Relaxed point defects in AuIK2 (I41/amd)

Each is one defect in a periodic cell, named by the atoms that it adds and removes. Nearby atoms may have rearranged, and its site needn't be the most stable one. Unless it was free, the lattice is the bulk crystal's, which may come from another functional.

One I vacancy (Au16I15K32, net moment 1 μB), relaxed in r2SCAN+rVV10:
63
Lattice="-13.6491 0 0 -13.6491 -13.6491 0 6.8246 6.8246 13.5794" pbc="T T T"
I -17.062 -10.237 0
I -10.236 -10.237 0
Au -13.649 -6.825 0
I -10.236 -3.412 0
I -3.413 -3.412 0
Au -6.825 0 0
Au 0 0 0.012
K -20.474 -10.238 0.115
K -13.649 -10.236 0.119
K -13.649 -3.414 0.119
K -6.825 -3.411 0.115
K -13.649 -6.825 3.301
K -6.825 -6.825 3.294
K -6.825 0 3.299
K 0 0 3.306
Au -13.649 -10.262 3.43
Au -20.474 -10.239 3.408
I -17.062 -6.825 3.379
I -10.236 -6.825 3.379
Au -13.649 -3.388 3.43
Au -6.825 -3.41 3.408
I -10.238 0 3.377
I -3.411 0 3.377
K -17.06 -10.234 3.496
K -10.239 -10.234 3.496
K -17.06 -3.415 3.496
K -10.239 -3.415 3.496
K -20.474 -10.239 6.704
K -13.649 -3.356 6.718
K -6.825 -3.41 6.704
K 0 3.356 6.718
I -13.649 -6.825 6.79
I -6.825 -6.825 6.79
Au -10.262 -3.387 6.79
Au -3.387 -3.387 6.79
I -6.825 0 6.79
Au -3.387 3.387 6.79
Au 3.387 3.387 6.79
K -17.059 -6.825 6.875
K -10.239 -6.825 6.875
K -10.293 0 6.862
K -3.356 0 6.862
K -10.234 -3.411 10.084
K -3.415 -3.411 10.084
Au -10.262 0 10.149
Au -3.388 0 10.149
K -10.234 3.411 10.084
K -3.415 3.411 10.084
Au -17.059 -6.825 10.171
Au -10.239 -6.825 10.171
I -13.649 -3.411 10.203
I -6.825 -3.413 10.2
I -6.825 3.413 10.2
I 0 3.411 10.203
K -13.649 -6.825 10.28
K -6.825 -6.825 10.286
K -6.825 0 10.278
K 0 0 10.274
K -17.06 -6.825 13.465
K -10.238 -6.825 13.465
K -10.236 0 13.46
K -3.414 0 13.46
Au 0 0 13.568
